Relaxed crystal structures

NaLi2BaH5 (P4/mmm), relaxed in r2SCAN:
{"group": "P4/mmm", "cell": {"a": 3.956, "c": 7.174}, "sites": [["Ba", "1a", 0, 0, 0], ["Na", "1b", 0, 0, 0.5], ["Li", "2h", 0.5, 0.5, 0.2616], ["H", "1c", 0.5, 0.5, 0], ["H", "4i", 0, 0.5, 0.2783]]}

NaLi2LaH6 (Fm-3m), relaxed in PBE:
{"group": "Fm-3m", "cell": {"a": 7.315}, "sites": [["La", "4a", 0, 0, 0], ["Na", "4b", 0.5, 0.5, 0.5], ["Li", "8c", 0.25, 0.25, 0.25], ["H", "24d", 0, 0.25, 0.25]]}

NaLi2YH6 (Fm-3m), relaxed in PBE:
{"group": "Fm-3m", "cell": {"a": 7.074}, "sites": [["Y", "4a", 0, 0, 0], ["Na", "4b", 0.5, 0.5, 0.5], ["Li", "8c", 0.25, 0.25, 0.25], ["H", "24d", 0, 0.25, 0.25]]}

Na2LiYH6 (P21/c), relaxed in r2SCAN:
{"group": "P2_1/n", "cell": {"a": 5.537, "b": 5.643, "c": 8.508, "beta": 94.08}, "sites": [["Y", "2a", 0, 0, 0], ["Li", "2d", 0, 0, 0.5], ["Na", "4e", 0.5354, 0.9549, 0.2417], ["H", "4e", 0.1322, 0.0709, 0.2427], ["H", "4e", 0.6952, 0.2108, 0.062], ["H", "4e", 0.211, 0.2945, 0.9244]]}

NaLiSr2H6 (P21/c), relaxed in r2SCAN:
{"group": "P2_1/n", "cell": {"a": 5.554, "b": 6.064, "c": 7.983, "beta": 89.91}, "sites": [["Li", "2a", 0, 0, 0], ["Na", "2d", 0, 0, 0.5], ["Sr", "4e", 0.5164, 0.9274, 0.249], ["H", "4e", 0.085, 0.0354, 0.2361], ["H", "4e", 0.7053, 0.1837, 0.0453], ["H", "4e", 0.1811, 0.2953, 0.9498]]}
